Relaxed point defects in W5S20Na4 (P1)

Each is one defect in a periodic cell, named by the atoms that it adds and removes. Nearby atoms may have rearranged, and its site needn't be the most stable one. Unless it was free, the lattice is the bulk crystal's, which may come from another functional.

W in place of one Na atom (Na11S60W16, charge -1), loosely relaxed in r2SCAN+rVV10:
87
Lattice="-10.1413 -5.1679 0.0003 4.7756 -10.3358 0.0024 -0.9296 1.8389 15.6481" pbc="T T T"
W -5.822 -12.47 0.044
W -6.422 -9.369 0.042
W 1.332 -6.27 0.032
W -2.839 -13.499 0.059
W -0.456 -11.438 0.056
W -3.436 -10.401 0.056
W 1.931 -9.367 0.056
W -1.053 -8.334 0.058
W -4.033 -7.3 0.056
W -7.02 -6.269 0.058
W -10.002 -5.235 0.057
W -1.651 -5.232 0.05
W -4.634 -4.198 0.059
W 0.734 -3.171 0.06
W -2.248 -2.134 0.059
S -4.631 -13.843 1.623
S -2.246 -11.775 1.622
S -5.233 -10.746 1.617
S 3.122 -10.744 1.631
S 0.143 -9.716 1.625
S -2.842 -8.68 1.629
S -5.82 -7.649 1.617
S 2.531 -7.637 1.603
S -8.812 -6.614 1.628
S -0.451 -6.606 1.609
S -3.441 -5.575 1.62
S 1.93 -4.562 1.599
S -6.428 -4.545 1.623
S -1.056 -3.515 1.628
S -4.034 -2.475 1.624
S -7.618 -8.275 4.474
S -5.852 -2.858 4.612
S -3.214 -10.574 4.686
S 1.109 -7.641 4.746
S -2.136 -6.734 4.655
S 0.61 -3.776 4.747
S -0.833 -8.304 4.799
Na -5.997 -10.553 4.889
S -3.012 -12.607 4.986
Na 1.884 -10.853 5.002
S -0.514 -2.165 5.353
S -4.658 -2.344 6.246
S -6.627 -8.077 6.309
Na -5.538 -5.368 6.376
S -2.853 -6.274 6.55
S 1.379 -7.11 6.95
Na -3.779 -8.903 7.024
Na -2.066 -3.62 7.137
S -5.225 -11.682 7.448
S -1.429 0.279 7.361
Na -9.102 -6.858 7.587
Na -2.26 -12.184 7.718
W 3.242 -7.904 7.829
S -7.676 -4.513 8.122
Na -0.959 -6.862 8.523
Na -7.061 -9.772 8.6
S -1.441 -9.649 8.571
S 0.327 -4.35 8.716
S -5.367 -7.522 9.086
Na 1.18 -10.371 9.16
S -3.762 -2.787 9.249
S 2.546 -7.652 9.936
Na -5.267 -4.916 10.042
S -8.06 -4.804 10.128
S -1.852 -9.534 10.605
S 0.179 -3.754 10.696
S -0.792 -1.954 10.709
S -4.586 -7.604 10.988
S -2.513 -7.621 10.97
S -9.012 -3.153 10.959
S -2.813 -2.258 11.03
S 3.967 -8.753 11.324
S -5.554 -12.01 14.142
S -3.174 -9.94 14.133
S -6.154 -8.907 14.13
S 2.189 -8.91 14.149
S -0.785 -7.876 14.141
S -3.77 -6.837 14.149
S -6.753 -5.801 14.131
S 1.601 -5.815 14.12
S -9.737 -4.782 14.148
S -1.396 -4.777 14.124
S -4.373 -3.737 14.134
S -7.349 -2.705 14.143
S 0.996 -2.701 14.122
S -1.982 -1.667 14.146
S -4.965 -0.64 14.135

W in place of one Na atom (Na11S60W16, charge -3), loosely relaxed in r2SCAN+rVV10:
87
Lattice="-10.1413 -5.1679 0.0003 4.7756 -10.3358 0.0024 -0.9296 1.8389 15.6481" pbc="T T T"
W -5.371 -15.465 0.076
W -2.988 -13.409 0.09
W -5.97 -12.388 0.08
W -0.606 -11.351 0.07
W -3.577 -10.312 0.075
W -6.574 -9.269 0.082
W 1.786 -9.276 0.07
W -1.199 -8.241 0.072
W -4.183 -7.205 0.071
W -7.162 -6.169 0.069
W 1.186 -6.169 0.055
W -1.805 -5.136 0.068
W -4.79 -4.103 0.077
W 0.596 -3.071 0.063
W -2.388 -2.041 0.063
S -2.389 -11.682 1.644
S -5.375 -10.654 1.642
S 2.975 -10.656 1.642
S -0.004 -9.629 1.635
S -2.986 -8.585 1.642
S -5.966 -7.544 1.643
S 2.37 -7.545 1.638
S -8.956 -6.52 1.637
S -0.599 -6.511 1.626
S -3.591 -5.482 1.644
S 1.774 -4.454 1.62
S -1.194 -3.42 1.63
S -4.168 -2.378 1.635
S -4.777 -13.754 1.66
S -6.576 -4.458 1.653
S -7.377 -8.839 4.503
Na -5.911 -11.233 4.614
S -5.844 -2.691 4.554
S -3.237 -10.465 4.738
S -1.788 -6.548 4.784
Na 1.484 -10.781 4.899
S -0.646 -8.247 4.945
S 0.899 -4.396 4.996
S -2.986 -12.482 5.06
S -0.334 -2.771 5.085
S 1.339 -7.84 5.434
Na -5.324 -5.344 5.593
S -6.507 -7.887 6.136
S -4.689 -2.431 6.275
S -2.845 -6.266 6.55
S -1.287 -0.221 6.816
Na -3.885 -8.931 7.068
S -5.312 -12.079 7.223
Na -1.968 -3.611 7.164
Na -9.016 -7.066 7.317
S 1.625 -7.805 7.47
W -5.778 -14.109 8.093
Na -2.496 -12.319 8.067
Na -0.829 -6.928 8.378
S -8.506 -4.555 8.472
Na -7.081 -10.425 8.589
S -1.559 -9.676 8.563
S 0.399 -4.375 8.642
Na 1.198 -10.498 8.684
S -5.602 -7.953 9.078
S -3.863 -3 9.081
Na -5.619 -5.215 9.533
S 3.37 -8.837 10.034
S -1.671 -9.135 10.562
S 0.094 -3.905 10.641
S -2.677 -7.345 10.695
S -1.031 -2.192 10.729
S -4.708 -7.663 10.922
S -7.05 -2.179 10.899
S -3.021 -2.658 10.952
S -4.172 -11.963 11.302
S -6.759 -4.075 11.625
S -3.329 -9.863 14.14
S 1.457 -5.717 14.148
S -9.881 -4.666 14.14
S -1.544 -4.678 14.143
S -4.537 -3.642 14.146
S 0.863 -2.606 14.136
S -2.129 -1.58 14.148
S -5.115 -0.552 14.141
S -5.691 -11.907 14.15
S -6.306 -8.816 14.162
S 2.053 -8.811 14.151
S -0.936 -7.787 14.154
S -3.917 -6.747 14.158
S -6.897 -5.709 14.151
S -7.513 -2.608 14.16

W in place of one Na atom (Na11S60W16, charge +2, atomic moments summing to 0.7 μB), loosely relaxed in r2SCAN+rVV10:
87
Lattice="-10.1413 -5.1679 0.0003 4.7756 -10.3358 0.0024 -0.9296 1.8389 15.6481" pbc="T T T"
W -2.873 -13.57 0.042
W -5.86 -12.543 0.023
W -0.498 -11.507 0.017
W -3.473 -10.472 0.027
W -6.465 -9.436 0.029
W -1.09 -8.403 0.025
W -4.076 -7.373 0.033
W -7.065 -6.341 0.02
W 1.294 -6.338 0.009
W -10.039 -5.306 0.012
W -1.691 -5.306 0.025
W -4.677 -4.275 0.03
W 0.693 -3.237 0.011
W -2.288 -2.207 0.009
S -4.672 -13.921 1.599
S -2.281 -11.841 1.597
S -5.269 -10.819 1.591
S 3.082 -10.811 1.567
S 0.114 -9.784 1.576
S -2.878 -8.752 1.598
S -5.87 -7.715 1.596
S 2.49 -7.717 1.568
S -8.861 -6.683 1.575
S -0.486 -6.682 1.582
S -3.482 -5.648 1.601
S -6.469 -4.631 1.595
S 1.88 -4.62 1.582
S -1.094 -3.579 1.584
S -4.076 -2.544 1.587
Na 1.361 -11.175 4.013
S -7.831 -7.802 4.569
S 1.21 -8.284 4.712
S -1.775 -6.718 4.726
Na -4.84 -6 4.672
S -6.1 -3.339 4.762
S -0.798 -8.536 4.98
S 0.312 -2.786 4.982
S -0.694 -0.998 4.987
S -4.54 -12.921 5.662
S -7.664 -3.965 5.878
S -4.783 -2.287 5.934
S -6.637 -7.517 6.244
S -2.628 -6.125 6.531
S 2.039 -7.701 6.626
Na -1.814 -3.379 6.955
S -4.508 -11.64 7.299
Na -7.119 -10.141 7.282
S -0.683 -0.278 7.254
Na -3.685 -8.645 7.405
W -5.996 -13.555 7.62
Na -0.283 -6.836 8.068
Na -1.664 -12.227 8.236
Na -8.423 -6.742 8.261
S 0.546 -4.155 8.39
S -1.235 -9.451 8.572
Na 1.498 -10.268 8.771
S -3.679 -2.733 8.931
Na -4.388 -5.376 9.127
S -9.188 -4.077 9.181
S -5.692 -7.878 9.276
S 2.75 -7.512 9.276
S 0.128 -4.103 10.423
S -4.584 -11.397 10.498
S -8.169 -2.734 10.465
S -1.592 -9.104 10.587
S -2.598 -7.321 10.735
S -0.851 -2.298 10.752
S -2.857 -2.62 10.857
S -6.411 -12.058 11.103
S -4.632 -7.55 11.054
Na -7.292 -9.274 11.352
S -5.577 -12.076 14.127
S -3.215 -10.014 14.105
S -6.196 -8.976 14.112
S 2.16 -8.983 14.086
S -0.836 -7.945 14.095
S -3.809 -6.905 14.122
S -6.792 -5.877 14.107
S 1.565 -5.872 14.086
S -9.778 -4.843 14.088
S -1.433 -4.844 14.095
S -4.415 -3.814 14.112
S -7.392 -2.774 14.112
S 0.965 -2.775 14.094
S -2.03 -1.749 14.103
S -5.012 -0.718 14.1
W 0.965 -7.598 15.646

W in place of one Na atom (Na11S60W16, charge -2, atomic moments summing to 0.6 μB), loosely relaxed in r2SCAN+rVV10:
87
Lattice="-10.1413 -5.1679 0.0003 4.7756 -10.3358 0.0024 -0.9296 1.8389 15.6481" pbc="T T T"
W -3.097 -13.525 0.148
W -6.082 -12.496 0.141
W -0.712 -11.465 0.131
W -3.693 -10.428 0.141
W -6.677 -9.4 0.146
W 1.672 -9.396 0.129
W -1.309 -8.364 0.127
W -4.29 -7.329 0.135
W -7.274 -6.296 0.144
W 1.074 -6.299 0.117
W -1.909 -5.263 0.137
W -4.894 -4.231 0.132
W 0.478 -3.195 0.137
W -2.503 -2.165 0.13
W -0.112 -0.094 0.144
S -4.885 -13.87 1.708
S -2.495 -11.797 1.707
S -5.482 -10.776 1.715
S 2.863 -10.774 1.705
S -0.115 -9.743 1.7
S -3.092 -8.703 1.702
S -6.074 -7.673 1.712
S 2.264 -7.672 1.694
S -9.064 -6.646 1.715
S -0.706 -6.644 1.691
S -3.701 -5.604 1.703
S -6.678 -4.57 1.72
S 1.661 -4.585 1.682
S -1.312 -3.541 1.709
S -4.286 -2.509 1.683
S -0.686 -12.191 4.618
S -7.653 -9.002 4.6
S -2.128 -6.603 4.74
S -3.515 -10.214 4.807
Na 2.616 -10.617 4.864
S -0.933 -8.268 5.026
S 1.082 -7.749 5.048
S 0.5 -4.065 5.035
S -5.384 -14.063 5.112
S -2.641 -12.032 5.167
Na -6.04 -11.294 5.402
S -0.148 -2.2 5.588
Na -5.761 -6.016 5.706
S -4.207 -1.495 6.239
S -6.637 -8.564 6.368
S -3.07 -6.067 6.522
S 1.809 -7.467 6.955
W -4.747 -14.076 7.209
Na -3.794 -8.816 7.201
Na -2.031 -3.444 7.193
S -7.42 -4.487 7.371
Na -0.71 -6.761 7.887
Na -1.759 -12.084 8.01
S -4.843 -12.025 7.997
Na -8.667 -7.082 7.957
Na 1.251 -10.011 8.292
S -0.676 0.115 8.373
Na -7.077 -10.245 8.593
S -1.439 -9.341 8.643
S 0.344 -4.384 8.815
S -5.668 -7.674 9.091
S -3.827 -2.518 9.08
Na -5.193 -4.935 9.496
S -1.711 -8.89 10.649
S -2.751 -7.128 10.764
S -0.133 -4.204 10.827
S -7.327 -2.263 10.815
S -4.778 -7.491 10.956
S -3.16 -2.709 11.051
S -1.126 -2.432 11.078
S -4.333 -11.952 11.336
S -7.019 -4.17 11.352
S -5.818 -12.033 14.232
S -3.435 -9.972 14.214
S -6.414 -8.935 14.22
S 1.947 -8.936 14.219
S -1.046 -7.906 14.207
S -4.032 -6.871 14.216
S -7.013 -5.841 14.226
S 1.348 -5.838 14.207
S -9.99 -4.799 14.217
S -1.651 -4.801 14.202
S -4.63 -3.77 14.214
S -7.623 -2.732 14.232
S 0.75 -2.728 14.211
S -2.242 -1.7 14.224
S -5.224 -0.672 14.203

S in place of one Na atom (Na11S61W15, charge +1), loosely relaxed in r2SCAN+rVV10:
87
Lattice="-10.1413 -5.1679 0.0003 4.7756 -10.3358 0.0024 -0.9296 1.8389 15.6481" pbc="T T T"
W -2.971 -13.449 0.001
W -3.575 -10.348 0.001
W -6.558 -9.315 0.004
W -4.171 -7.247 0
W 0.603 -3.11 0.002
S 2.98 -10.684 1.545
S 2.396 -7.593 1.544
S -4.166 -2.416 1.531
S -4.766 -13.795 1.566
S -2.368 -11.724 1.557
S -5.365 -10.695 1.57
S 0.01 -9.663 1.551
S -2.976 -8.625 1.569
S -5.959 -7.588 1.568
S -0.591 -6.555 1.559
S -8.952 -6.548 1.559
S -3.579 -5.516 1.56
S -6.547 -4.493 1.558
S 1.787 -4.503 1.56
S -1.198 -3.451 1.558
S 0.895 -7.884 4.532
S -7.891 -8.16 4.553
S -5.15 -2.84 4.696
S -0.576 -1.3 4.738
S -3.454 -11.71 4.803
S -1.085 -8.22 4.808
S -2.061 -6.371 4.916
Na -4.896 -6.018 4.878
S 0.26 -3.213 4.913
S -7.183 -3.125 4.924
Na -6.762 -10.564 5.712
S -6.716 -7.735 6.195
S 1.885 -7.637 6.327
S 1.382 -10.886 6.489
S -4.321 -2.437 6.585
S -1.367 -0.915 6.622
S -4.202 -11.323 6.694
S -2.764 -6.135 6.861
Na -5.438 -13.783 7.339
Na -3.456 -8.754 7.501
Na -1.742 -3.727 7.708
Na -0.156 -7.084 8.159
Na -1.983 -12.221 8.432
Na -8.157 -7.236 8.56
S -7.785 -4.497 8.628
S -1.152 -9.601 8.853
S 0.648 -4.452 8.857
S -5.559 -8.201 9.248
S 2.824 -8.071 9.272
S -3.78 -2.936 9.431
Na 1.365 -10.4 9.633
Na -5.223 -5.334 9.551
Na -7.048 -10.481 9.909
S -8.089 -4.039 10.642
S -2.642 -7.28 10.738
S -4.319 -12.588 10.752
S -1.545 -9.006 10.805
S 0.291 -3.819 10.809
S -0.783 -2.066 10.755
S -4.642 -7.697 11.05
S -6.324 -12.947 11.07
S -2.774 -2.436 11.167
S -5.686 -11.948 14.089
S -3.318 -9.888 14.072
S -6.295 -8.85 14.08
S 2.06 -8.85 14.06
S -0.93 -7.811 14.066
S -3.908 -6.785 14.093
S -6.89 -5.755 14.081
S 1.469 -5.747 14.062
S -9.873 -4.721 14.073
S -1.527 -4.72 14.07
S -4.505 -3.692 14.072
S -7.489 -2.655 14.075
S 0.867 -2.647 14.08
S -2.105 -1.617 14.091
S -5.1 -0.585 14.053
W -6.886 -10.574 15.642
W -1.519 -9.539 15.625
W 0.865 -7.472 15.626
W -2.117 -6.44 15.646
W -8.085 -4.375 15.644
W 0.267 -4.376 15.634
W -2.715 -3.341 15.641
W -5.696 -2.306 15.629
W -3.311 -0.234 15.626
W -0.928 1.829 15.634

S in place of one Na atom (Na11S61W15, charge -1), loosely relaxed in r2SCAN+rVV10:
87
Lattice="-10.1413 -5.1679 0.0003 4.7756 -10.3358 0.0024 -0.9296 1.8389 15.6481" pbc="T T T"
W -1.156 -8.364 0.012
W -2.35 -2.162 0
S -5.927 -7.676 1.54
S -8.893 -6.643 1.543
S -4.744 -13.879 1.559
S -2.358 -11.807 1.556
S -5.337 -10.776 1.554
S 3.018 -10.772 1.566
S 0.036 -9.756 1.569
S -2.96 -8.715 1.561
S 2.423 -7.673 1.559
S -0.556 -6.632 1.56
S -3.546 -5.611 1.561
S -6.532 -4.585 1.554
S 1.838 -4.581 1.553
S -1.155 -3.55 1.564
S -4.14 -2.509 1.562
S -0.143 -1.724 4.386
S 0.455 -7.816 4.605
S -6.026 -2.715 4.565
S -7.232 -8.283 4.694
S -3.305 -13.203 4.824
S -1.604 -7.815 4.787
S 0.942 -3.501 4.877
Na 0.735 -10.649 4.996
S -4.14 -11.354 5.068
S -2.203 -5.887 5.254
Na -4.956 -5.281 5.716
S -1.566 -1.54 5.797
S 1.438 -8.333 6.329
S -4.984 -2.553 6.343
S -6.44 -7.506 6.433
S -4.255 -11.033 7.108
Na -5.308 -13.557 7.348
S -2.588 -5.845 7.286
S -0.782 -0.65 7.47
Na -3.469 -8.446 7.551
Na -1.625 -3.348 7.931
Na -6.665 -10.121 8.349
Na -8.365 -6.811 8.373
Na 0.033 -6.825 8.369
Na -1.874 -11.941 8.474
Na 1.602 -10.163 8.86
S -1.107 -9.29 8.938
S 0.78 -4.176 8.871
S -7.722 -4.14 8.855
S 2.795 -7.582 9.117
S -5.51 -7.741 9.314
S -3.829 -2.571 9.348
Na -5.114 -5.012 9.448
S -4.455 -12.115 10.769
S 0.325 -3.714 10.836
S -8.078 -3.49 10.792
S -1.448 -8.685 10.887
S -2.565 -6.966 10.866
S -0.779 -1.969 10.868
S -6.457 -12.558 10.972
S -4.59 -7.376 11.127
S -2.812 -2.269 11.127
S -5.665 -12.043 14.084
S -3.282 -9.975 14.066
S -6.262 -8.945 14.058
S 2.088 -8.941 14.074
S -0.899 -7.901 14.089
S -3.864 -6.869 14.096
S -6.853 -5.839 14.052
S 1.491 -5.842 14.065
S -9.848 -4.807 14.06
S -1.495 -4.809 14.072
S -4.474 -3.769 14.067
S -7.457 -2.727 14.069
S 0.893 -2.736 14.071
S -2.082 -1.7 14.097
S -5.067 -0.669 14.071
W -3.879 -11.695 15.645
W -6.863 -10.662 15.636
W -1.494 -9.632 15.641
W -4.477 -8.598 15.634
W -7.451 -7.562 15.626
W 0.896 -7.56 15.643
W -5.07 -5.491 15.635
W -8.049 -4.46 15.62
W 0.301 -4.461 15.636
W -2.685 -3.427 15.641
W -5.668 -2.392 15.64
W -0.291 -1.36 15.645
W -0.896 1.738 15.639

S in place of one Na atom (Na11S61W15, charge -3), loosely relaxed in r2SCAN+rVV10:
87
Lattice="-10.1413 -5.1679 0.0003 4.7756 -10.3358 0.0024 -0.9296 1.8389 15.6481" pbc="T T T"
W -0.107 -0.079 0.046
W -3.086 -13.51 0.088
W -6.062 -12.476 0.062
W -0.699 -11.44 0.084
W -3.679 -10.411 0.091
W -6.662 -9.375 0.068
W 1.689 -9.377 0.07
W -1.288 -8.34 0.095
W -4.271 -7.305 0.083
W -7.261 -6.269 0.074
W 1.094 -6.276 0.064
W -1.89 -5.237 0.081
W -4.88 -4.206 0.09
W 0.492 -3.175 0.072
W -2.493 -2.142 0.077
S -4.891 -13.875 1.626
S -5.481 -10.757 1.648
S 2.887 -10.751 1.637
S -6.064 -7.65 1.638
S 2.301 -7.651 1.624
S -9.06 -6.614 1.631
S -0.687 -6.61 1.648
S 1.685 -4.559 1.633
S -1.298 -3.513 1.649
S -2.484 -11.792 1.661
S -0.09 -9.723 1.657
S -3.082 -8.685 1.663
S -3.68 -5.581 1.655
S -6.674 -4.551 1.66
S -4.282 -2.479 1.658
S -4.507 -12.637 4.363
S -7.693 -8.252 4.596
S 0.936 -7.781 4.592
S -1.023 -8.228 4.88
S 0.414 -3.35 4.931
S -2.037 -6.399 5.015
Na -6.454 -10.824 5.087
S -0.519 -1.538 5.052
S -3.676 -10.941 5.19
Na -4.832 -6.374 5.232
S 0.137 -11.215 5.885
S -5.845 -4.015 5.897
S -4.122 -2.857 5.967
S -6.574 -8.255 6.331
S 1.898 -7.354 6.354
Na -4.903 -13.743 7.026
S -2.398 -6.078 7.03
S -0.428 -0.893 6.997
S -4.082 -11.1 7.236
Na -1.386 -3.489 7.479
Na -3.118 -8.64 7.822
Na -1.511 -12.125 7.957
Na 1.784 -10.347 7.983
Na -8.145 -6.878 8.324
Na -4.86 -5.03 8.449
Na 0.209 -6.954 8.479
Na -6.544 -10.362 8.565
S 0.911 -4.266 8.937
S -7.479 -4.191 8.853
S -0.82 -9.479 9.005
S 3.051 -7.967 9.005
S -3.459 -2.71 9.06
S -5.388 -7.752 9.179
S -2.461 -7.01 10.745
S -8.102 -3.98 10.829
S -6.413 -12.928 10.949
S -1.167 -8.628 10.859
S 0.487 -3.734 10.896
S -0.737 -2.069 10.909
S -4.391 -12.556 10.957
S -4.45 -7.539 11.006
S -2.725 -2.587 11.001
S -5.795 -12.012 14.148
S 1.939 -8.923 14.143
S 1.357 -5.817 14.139
S -9.974 -4.79 14.138
S -3.418 -9.947 14.163
S -6.388 -8.907 14.15
S -1.038 -7.876 14.168
S -4.003 -6.848 14.181
S -6.989 -5.808 14.155
S -1.634 -4.783 14.155
S -4.611 -3.742 14.163
S -7.592 -2.706 14.165
S 0.758 -2.712 14.151
S -2.23 -1.681 14.162
S -5.216 -0.649 14.162

S in place of one Na atom (Na11S61W15, charge -2, atomic moments summing to 0.6 μB), loosely relaxed in r2SCAN+rVV10:
87
Lattice="-10.1413 -5.1679 0.0003 4.7756 -10.3358 0.0024 -0.9296 1.8389 15.6481" pbc="T T T"
W -0.11 -0.091 0.037
W -3.091 -13.521 0.075
W -6.066 -12.488 0.054
W -0.703 -11.453 0.067
W -3.683 -10.423 0.078
W -6.665 -9.387 0.057
W 1.689 -9.385 0.06
W -1.294 -8.35 0.082
W -4.278 -7.319 0.068
W -7.266 -6.286 0.061
W 1.09 -6.289 0.054
W -1.895 -5.252 0.065
W -4.882 -4.217 0.071
W 0.489 -3.186 0.059
W -2.497 -2.151 0.061
S -4.892 -13.886 1.615
S -2.488 -11.802 1.644
S -5.483 -10.768 1.635
S 2.883 -10.763 1.624
S -0.096 -9.734 1.639
S -3.088 -8.697 1.647
S -6.067 -7.664 1.626
S 2.298 -7.662 1.617
S -9.063 -6.627 1.62
S -0.693 -6.622 1.634
S -3.685 -5.595 1.636
S -6.676 -4.565 1.641
S 1.682 -4.571 1.62
S -1.301 -3.525 1.63
S -4.283 -2.491 1.635
S -4.517 -12.679 4.402
S -7.719 -8.286 4.58
S 0.85 -7.924 4.576
S -1.132 -8.23 4.896
S 0.392 -3.351 4.94
Na -6.476 -10.889 5.04
S -2.045 -6.352 5.031
S -0.515 -1.521 5.054
S -3.618 -11.005 5.18
Na -4.819 -6.463 5.311
S -4.243 -2.832 5.668
S 0.046 -11.269 5.979
S -5.82 -4.042 6.025
S -6.589 -8.326 6.312
S 1.85 -7.457 6.304
S -2.384 -6.022 7.05
S -0.404 -0.862 7
Na -4.883 -13.715 7.082
S -3.994 -11.074 7.226
Na -1.332 -3.446 7.502
Na -3.081 -8.594 7.866
Na 1.855 -10.226 8
Na -1.559 -12.088 8.255
Na -8.117 -6.89 8.321
Na 0.231 -6.903 8.479
Na -6.481 -10.329 8.592
Na -4.799 -5.033 8.63
S -7.484 -4.211 8.93
S 0.945 -4.243 8.944
S 3.099 -7.886 9.002
S -3.5 -2.595 9
S -0.787 -9.434 9.055
S -5.364 -7.742 9.172
S -2.453 -6.986 10.768
S -6.36 -12.738 10.926
S -4.325 -12.444 10.933
S -1.123 -8.572 10.896
S -8.107 -3.916 10.884
S 0.462 -3.724 10.89
S -2.755 -2.595 10.926
S -0.761 -2.066 10.876
S -4.436 -7.557 11.01
S -5.799 -12.024 14.14
S -3.423 -9.959 14.15
S -6.394 -8.921 14.14
S 1.938 -8.93 14.131
S -6.994 -5.823 14.141
S 1.355 -5.828 14.13
S -9.979 -4.8 14.128
S -1.635 -4.796 14.143
S -4.617 -3.757 14.148
S 0.756 -2.725 14.142
S -2.232 -1.692 14.15
S -5.219 -0.66 14.143
S -1.04 -7.885 14.158
S -4.007 -6.86 14.168
S -7.598 -2.72 14.154

S in place of one W atom (Na12S61W14, charge -2), relaxed in r2SCAN+rVV10:
87
Lattice="-10.1413 -5.1679 0.0003 4.7756 -10.3358 0.0024 -0.9296 1.8389 15.6481" pbc="T T T"
W -6.562 -9.31 0.05
W -4.166 -7.246 0.047
W -7.162 -6.209 0.045
W -4.719 -4.169 0.046
W -3.047 -13.434 0.06
W -5.974 -12.386 0.058
W -3.658 -10.315 0.058
W 1.782 -9.288 0.063
W -1.176 -8.262 0.065
W 1.196 -6.189 0.054
W -1.776 -5.166 0.056
W 0.592 -3.106 0.059
W -2.318 -2.087 0.052
W -0.016 -0.005 0.058
S -4.803 -13.789 1.633
S -2.449 -11.698 1.633
S 2.966 -10.668 1.622
S 0.013 -9.608 1.643
S -2.971 -8.611 1.615
S -5.957 -7.574 1.609
S 2.391 -7.562 1.62
S -8.945 -6.544 1.62
S -0.589 -6.535 1.622
S -3.57 -5.534 1.624
S -6.558 -4.48 1.601
S 1.794 -4.474 1.62
S -1.176 -3.463 1.648
S -4.108 -2.441 1.625
S -5.406 -10.674 1.655
S 0.764 -8.302 4.452
S -5.71 -3.084 4.524
S -7.489 -8.241 4.596
S -3.81 -11.76 4.84
S -1.246 -8.489 4.848
S -7.731 -3.304 4.845
S -2.057 -6.591 4.9
S 0.63 -3.305 4.909
S -0.238 -1.432 4.904
Na -6.688 -10.91 5.204
Na 1.661 -10.814 5.32
Na -4.863 -5.601 5.465
S 1.842 -7.82 6.196
S -6.466 -7.745 6.331
S -4.682 -2.629 6.273
S -4.353 -11.32 6.805
S -2.507 -6.175 6.892
S -0.764 -0.994 6.867
Na -5.339 -13.877 7.398
Na -3.555 -8.717 7.447
Na -1.748 -3.551 7.449
Na -1.865 -12.189 8.169
Na -0.026 -7.059 8.165
Na -8.429 -7.032 8.219
S -1.169 -9.54 8.824
S -7.71 -4.368 8.784
S 0.636 -4.376 8.813
S 2.816 -8.005 9.204
S -5.53 -8.011 9.287
S -3.751 -2.845 9.25
Na -6.95 -10.383 9.527
Na 1.396 -10.375 9.495
Na -5.158 -5.216 9.569
S -4.386 -12.398 10.739
S -0.787 -2.031 10.726
S -1.489 -8.93 10.795
S -2.562 -7.189 10.754
S -8.095 -3.813 10.752
S 0.263 -3.791 10.776
S -6.397 -12.775 11.03
S -2.8 -2.383 11.05
S -4.567 -7.571 11.087
S -5.731 -11.951 14.144
S -3.391 -9.859 14.114
S -6.331 -8.844 14.104
S 2.038 -8.826 14.149
S -0.911 -7.757 14.127
S -6.893 -5.742 14.125
S 1.453 -5.733 14.139
S -9.885 -4.708 14.133
S -1.518 -4.705 14.138
S -4.489 -3.699 14.122
S -7.494 -2.636 14.135
S 0.86 -2.632 14.134
S -2.096 -1.625 14.124
S -5.035 -0.603 14.1
S -3.883 -6.776 14.161
S -1.771 -10.218 15.647

S in place of one W atom (Na12S61W14, charge -1, atomic moments summing to 0.8 μB), relaxed in r2SCAN+rVV10:
87
Lattice="-10.1413 -5.1679 0.0003 4.7756 -10.3358 0.0024 -0.9296 1.8389 15.6481" pbc="T T T"
S -0.845 -12.081 0.006
W -6.566 -9.299 0.046
W -4.162 -7.245 0.044
W -7.161 -6.208 0.041
W 1.199 -6.185 0.049
W -4.723 -4.181 0.04
W -2.322 -2.087 0.047
W -3.05 -13.445 0.054
W -5.97 -12.392 0.052
W -3.644 -10.313 0.052
W 1.777 -9.268 0.056
W -1.161 -8.25 0.06
W -1.778 -5.167 0.051
W 0.605 -3.102 0.056
W -0.017 -0.005 0.052
S -4.804 -13.792 1.63
S -2.46 -11.703 1.62
S -5.404 -10.671 1.635
S 2.961 -10.668 1.613
S 0.018 -9.599 1.606
S -2.967 -8.614 1.61
S -5.956 -7.573 1.605
S 2.399 -7.552 1.618
S -8.945 -6.542 1.617
S -0.585 -6.522 1.622
S -3.567 -5.536 1.621
S -6.56 -4.485 1.601
S 1.796 -4.473 1.617
S -1.169 -3.46 1.633
S -4.1 -2.453 1.611
S 0.769 -8.297 4.472
S -5.724 -3.081 4.532
S -7.485 -8.242 4.594
S -3.819 -11.758 4.846
S -1.246 -8.484 4.846
S -7.745 -3.306 4.842
S -2.062 -6.587 4.898
S 0.631 -3.309 4.897
S -0.241 -1.436 4.899
Na -6.695 -10.899 5.275
Na 1.654 -10.804 5.398
Na -4.882 -5.59 5.51
S 1.836 -7.82 6.201
S -6.47 -7.746 6.328
S -4.699 -2.626 6.276
S -4.347 -11.324 6.807
S -2.509 -6.174 6.886
S -0.757 -1 6.861
Na -5.329 -13.888 7.401
Na -3.551 -8.718 7.448
Na -1.739 -3.556 7.453
Na -1.866 -12.189 8.197
Na -0.034 -7.051 8.182
Na -8.426 -7.029 8.228
S -1.165 -9.537 8.822
S -7.709 -4.367 8.792
S 0.639 -4.373 8.822
S 2.815 -8.008 9.198
S -5.529 -8.012 9.283
S -3.75 -2.846 9.25
Na -6.944 -10.383 9.504
Na 1.404 -10.379 9.469
Na -5.156 -5.22 9.561
S -4.391 -12.398 10.745
S -0.79 -2.035 10.741
S -1.487 -8.934 10.79
S -2.565 -7.194 10.763
S -8.101 -3.816 10.757
S 0.262 -3.795 10.783
S -6.405 -12.775 11.02
S -2.807 -2.389 11.047
S -4.572 -7.584 11.083
S -5.732 -11.954 14.137
S -3.401 -9.868 14.112
S -6.329 -8.838 14.113
S 2.034 -8.827 14.144
S -0.908 -7.75 14.149
S -6.89 -5.74 14.122
S 1.462 -5.72 14.129
S -9.884 -4.707 14.127
S -1.516 -4.691 14.129
S -4.487 -3.703 14.117
S -7.496 -2.642 14.126
S 0.862 -2.63 14.128
S -2.089 -1.622 14.129
S -5.029 -0.618 14.101
S -3.879 -6.778 14.156
